Relaxed structures: InAsO4

One point defect at a time was put into InAsO4: O vacancy (3-fold site); As vacancy; In vacancy. The perfect cell has 36 atoms. Its lattice was held, and the atoms relaxed.

A neutral O vacancy (3-fold site) in InAsO4 (Cmcm), 36-atom cell, relaxed in r2SCAN:
35
Lattice="0 -8.2011 0 -2.7933 4.1006 -6.8626 5.5867 0 -6.8626" pbc="T T T"
O 2.839 2.074 -13.433
As 2.775 1.205 -12.014
O 2.831 2.049 -10.568
In 2.592 -4.107 -10.408
In -0.039 -0.065 -10.226
O 2.886 -2.119 -9.984
O 0.081 2.04 -10.023
O 1.452 -4.331 -8.572
As 2.835 -1.224 -8.578
O 1.409 -0.286 -8.562
O -1.381 -0.175 -8.57
O 4.195 -0.192 -8.591
As 0.022 2.862 -8.58
O -1.343 3.889 -8.601
O 2.913 -2.094 -7.157
O 0.055 2.045 -7.134
In -2.734 -4.044 -6.919
In -0.103 -0.057 -6.88
In 2.624 -4.069 -6.738
O 2.82 -6.121 -6.647
O 0.093 -2.121 -6.534
O 4.13 -8.057 -5.275
As 2.766 -7.011 -5.235
O 1.357 0.227 -5.216
O -1.445 -3.858 -5.095
O 4.146 -3.863 -5.131
As -0.032 -2.889 -5.061
O -1.436 0.176 -5.132
O 1.331 -3.951 -5.038
O 2.888 -6.221 -3.776
O 0.032 -1.995 -3.665
In 0.014 0.099 -3.436
O 0.063 -6.091 -3.107
As -0.192 -5.134 -1.704
O 0.067 -6.113 -0.317

A neutral O vacancy (3-fold site) in InAsO4 (Cmcm), 36-atom cell, relaxed in PBEsol:
35
Lattice="0 -8.2119 0 -2.7935 4.106 -6.8758 5.587 0 -6.8758" pbc="T T T"
O 2.849 2.072 -13.474
As 2.773 1.215 -12.037
O 2.84 2.054 -10.575
In 2.57 -4.11 -10.435
In -0.039 -0.065 -10.243
O 0.09 2.045 -10.058
O 2.899 -2.123 -10.02
O 1.452 -4.325 -8.589
As 2.837 -1.235 -8.597
O 1.401 -0.289 -8.577
O -1.38 -0.159 -8.587
O 4.196 -0.18 -8.609
As 0.019 2.856 -8.596
O -1.35 3.899 -8.619
O 2.933 -2.096 -7.158
O 0.063 2.049 -7.134
In -2.736 -4.053 -6.933
In -0.11 -0.058 -6.893
O 2.831 -6.121 -6.678
In 2.603 -4.066 -6.744
O 0.108 -2.127 -6.552
O 4.122 -8.082 -5.295
As 2.763 -7.007 -5.251
O 1.347 0.229 -5.231
O -1.457 -3.866 -5.102
O 4.135 -3.868 -5.139
As -0.038 -2.886 -5.064
O -1.438 0.162 -5.14
O 1.324 -3.974 -5.039
O 2.899 -6.232 -3.773
O 0.038 -1.998 -3.652
In 0.012 0.1 -3.445
O 0.07 -6.099 -3.125
As -0.193 -5.152 -1.705
O 0.08 -6.125 -0.303

A neutral O vacancy (3-fold site) in InAsO4 (Cmcm), 36-atom cell, relaxed in HSE06:
35
Lattice="0 -8.3 0 -2.7868 4.15 -6.881 5.5736 0 -6.881" pbc="T T T"
O 2.828 2.134 -13.445
As 2.767 1.248 -12.044
O 2.824 2.117 -10.618
In 2.574 -4.151 -10.448
In -0.039 -0.065 -10.244
O 2.875 -2.185 -9.991
O 0.079 2.026 -10.027
O 1.446 -4.422 -8.597
As 2.831 -1.271 -8.604
O 1.417 -0.327 -8.588
O -1.369 -0.231 -8.588
O 4.185 -0.243 -8.617
As 0.028 2.869 -8.603
O -1.333 3.892 -8.623
O 2.906 -2.158 -7.2
O 0.055 2.031 -7.177
In -2.727 -4.105 -6.944
In -0.101 -0.056 -6.898
In 2.603 -4.108 -6.742
O 2.813 -6.147 -6.643
O 0.097 -2.105 -6.525
O 4.111 -8.107 -5.288
As 2.757 -7.059 -5.252
O 1.359 0.274 -5.233
O -1.438 -3.868 -5.11
O 4.14 -3.868 -5.141
As -0.038 -2.896 -5.074
O -1.437 0.221 -5.15
O 1.32 -3.954 -5.046
O 2.88 -6.251 -3.811
O 0.023 -1.984 -3.695
In 0.017 0.093 -3.447
O 0.07 -6.215 -3.097
As -0.178 -5.247 -1.707
O 0.072 -6.241 -0.336

A neutral As vacancy in InAsO4 (Cmcm), 36-atom cell, spin-polarized, relaxed in r2SCAN:
35
Lattice="0 -8.2011 0 -2.7933 4.1006 -6.8626 5.5867 0 -6.8626" pbc="T T T"
O 2.821 1.808 -13.367
O 1.345 0.128 -11.857
As 2.771 1.07 -11.871
O 2.818 2.026 -10.514
In 2.726 -4.102 -10.283
O 0.059 2.206 -10.001
O 2.87 -2.055 -9.948
O 4.804 -5.741 -8.626
O 4.195 -4.487 -8.607
O 1.42 -4.204 -8.525
As 2.843 -1.195 -8.52
O 4.308 -0.247 -8.501
O 1.531 -0.145 -8.516
O -1.28 -0.032 -8.516
As 0.037 2.961 -8.523
O -1.403 3.965 -8.498
O 2.897 -2.062 -7.093
O 0.076 2.212 -7.037
In -0.109 0.042 -6.899
In 2.773 -4.109 -6.782
In -2.748 3.826 -6.809
O 2.961 -6.171 -6.585
O -0.087 -2.074 -6.561
O 4.204 -8.038 -5.181
As 2.795 -7.023 -5.158
O 1.349 0.239 -5.178
O -1.457 -3.888 -5.143
O 1.365 -3.932 -5.125
As -0.017 -2.911 -5.133
O -1.388 0.122 -4.983
O 2.736 -6.223 -3.707
O 0.031 -2.093 -3.686
In 0.082 -0.026 -3.384
In 2.667 -4.09 -3.278
O -0.184 -5.96 -2.902

A neutral In vacancy in InAsO4 (Cmcm), 36-atom cell, spin-polarized, relaxed in r2SCAN:
{"group": "P-1", "cell": {"a": 8.201, "b": 8.468, "c": 8.849, "alpha": 114.85, "beta": 90.0, "gamma": 118.96}, "sites": [["As", "2i", 0.1103, 0.4927, 0.7412], ["As", "2i", 0.2152, 0.1562, 0.9095], ["As", "2i", 0.4439, 0.1678, 0.4175], ["In", "1d", 0.5, 0, 0], ["In", "2i", 0.1661, 0.3221, 0.3339], ["In", "2i", 0.3321, 0.6602, 0.1633], ["O", "2i", 0.0004, 0.9987, 0.7703], ["O", "2i", 0.073, 0.6502, 0.1977], ["O", "2i", 0.073, 0.6375, 0.6729], ["O", "2i", 0.1737, 0.3576, 0.585], ["O", "2i", 0.2046, 0.3385, 0.0893], ["O", "2i", 0.2589, 0.0161, 0.9749], ["O", "2i", 0.2725, 0.022, 0.4951], ["O", "2i", 0.3026, 0.6688, 0.9214], ["O", "2i", 0.3571, 0.6632, 0.413], ["O", "2i", 0.3884, 0.288, 0.8318], ["O", "2i", 0.411, 0.3016, 0.3418], ["O", "2i", 0.4722, 0.9941, 0.2502]]}

A neutral In vacancy in InAsO4 (Cmcm), 36-atom cell, spin-polarized, relaxed in PBEsol:
{"group": "P-1", "cell": {"a": 8.212, "b": 8.482, "c": 8.859, "alpha": 114.93, "beta": 90.0, "gamma": 118.95}, "sites": [["As", "2i", 0.115, 0.0034, 0.758], ["As", "2i", 0.2238, 0.6642, 0.9197], ["As", "2i", 0.4425, 0.6576, 0.411], ["In", "1g", 0, 0.5, 0.5], ["In", "2i", 0.1667, 0.8336, 0.332], ["In", "2i", 0.3396, 0.1739, 0.1645], ["O", "2i", 0.0214, 0.4967, 0.7484], ["O", "2i", 0.0714, 0.1484, 0.1846], ["O", "2i", 0.0832, 0.1549, 0.6984], ["O", "2i", 0.1354, 0.8306, 0.5753], ["O", "2i", 0.1926, 0.8381, 0.0871], ["O", "2i", 0.2423, 0.5171, 0.9953], ["O", "2i", 0.2643, 0.5271, 0.4883], ["O", "2i", 0.3158, 0.1396, 0.9141], ["O", "2i", 0.3623, 0.1562, 0.4107], ["O", "2i", 0.3923, 0.8037, 0.8446], ["O", "2i", 0.3987, 0.7849, 0.3267], ["O", "2i", 0.4972, 0.4962, 0.2717]]}

A neutral In vacancy in InAsO4 (Cmcm), 36-atom cell, spin-polarized, relaxed in HSE06 (doubtful):
{"group": "P-1", "cell": {"a": 8.3, "b": 8.505, "c": 8.855, "alpha": 114.99, "beta": 90.0, "gamma": 119.21}, "sites": [["As", "2i", 0.1183, 0.0149, 0.766], ["As", "2i", 0.2228, 0.6669, 0.9164], ["As", "2i", 0.4344, 0.6565, 0.4145], ["In", "1g", 0, 0.5, 0.5], ["In", "2i", 0.1748, 0.8435, 0.3412], ["In", "2i", 0.3494, 0.1798, 0.1668], ["O", "2i", 0.0223, 0.493, 0.7507], ["O", "2i", 0.0586, 0.1155, 0.1502], ["O", "2i", 0.0714, 0.1513, 0.7046], ["O", "2i", 0.1226, 0.833, 0.5839], ["O", "2i", 0.1977, 0.8349, 0.0881], ["O", "2i", 0.2502, 0.5194, 0.9905], ["O", "2i", 0.2526, 0.5202, 0.4787], ["O", "2i", 0.3178, 0.1459, 0.9168], ["O", "2i", 0.3686, 0.1624, 0.4091], ["O", "2i", 0.3907, 0.7996, 0.8441], ["O", "2i", 0.3949, 0.7891, 0.34], ["O", "2i", 0.4888, 0.4981, 0.2744]]}
